Relaxed crystal structures

Ba2HfReO6 (Fm-3m), no spin, relaxed in r2SCAN:
{"group": "Fm-3m", "cell": {"a": 8.187}, "sites": [["Ba", "8c", 0.25, 0.25, 0.25], ["Hf", "4a", 0, 0, 0], ["Re", "4b", 0.5, 0.5, 0.5], ["O", "24e", 0.2549, 0, 0]]}

Ra2MgReO6 (Fm-3m), relaxed in r2SCAN:
{"group": "Fm-3m", "cell": {"a": 8.213}, "sites": [["Ra", "8c", 0.25, 0.25, 0.25], ["Mg", "4a", 0, 0, 0], ["Re", "4b", 0.5, 0.5, 0.5], ["O", "24e", 0.2641, 0, 0]]}

Ba2TaReO6 (Fm-3m), relaxed in r2SCAN:
{"group": "Fm-3m", "cell": {"a": 8.137}, "sites": [["Ba", "8c", 0.25, 0.25, 0.25], ["Ta", "4a", 0, 0, 0], ["Re", "4b", 0.5, 0.5, 0.5], ["O", "24e", 0.247, 0, 0]]}

NaAc2ReO6 (Fm-3m), relaxed in r2SCAN:
{"group": "Fm-3m", "cell": {"a": 8.138}, "sites": [["Ac", "8c", 0.25, 0.25, 0.25], ["Na", "4a", 0, 0, 0], ["Re", "4b", 0.5, 0.5, 0.5], ["O", "24e", 0.2617, 0, 0]]}
